Relaxed surfaces of Co2SbTe (P-6m2)

Miller indices refer to the conventional cell with roughly a = 3.9 Å, c = 5.2 Å. A slab's termination, or an adsorbate's site, needn't be the most stable one. Unless it was free, the lattice is the bulk crystal's, which may come from another functional.

A (11-23) slab (18 Co, 9 Sb and 9 Te atoms, net moment 26.5 μB), relaxed in r2SCAN with the first 14 atoms held:
36
Lattice="7.074 0 0 3.537 7.9453 0 0 0 25.6283" pbc="T T F"
Co 3.537 5.577 10.686
Sb 2.358 3.222 11.041
Co 3.537 0.866 11.396
Te 8.253 6.407 11.691
Co 7.074 4.003 11.987
Sb 5.895 1.647 12.341
Co 3.537 7.237 12.696
Te 4.716 4.833 12.992
Co 3.537 2.428 13.287
Sb 2.358 0.073 13.642
Co 7.074 5.663 13.997
Te 8.253 3.258 14.292
Co 7.074 0.854 14.587
Sb 9.432 6.443 14.942
Sb 5.665 7.468 7.199
Te 8.285 3.126 7.694
Co 7.201 5.515 7.766
Co 7.22 0.757 8.289
Sb 9.591 6.346 8.345
Te 4.73 1.57 8.915
Co 3.453 3.929 8.871
Co 7.08 7.181 9.45
Sb 5.818 4.727 9.696
Co 7.072 2.439 10.13
Te 1.208 0.007 10.455
Co 3.411 4.075 15.345
Te 4.71 1.786 15.649
Co 6.919 7.082 15.903
Co 8.028 4.869 16.342
Co 7.052 2.579 16.617
Sb 5.515 4.761 16.707
Te 0.96 0.148 17.082
Co 3.225 5.718 17.263
Co 3.399 0.851 17.581
Sb 2.36 3.258 17.839
Te 8.09 6.605 18.38
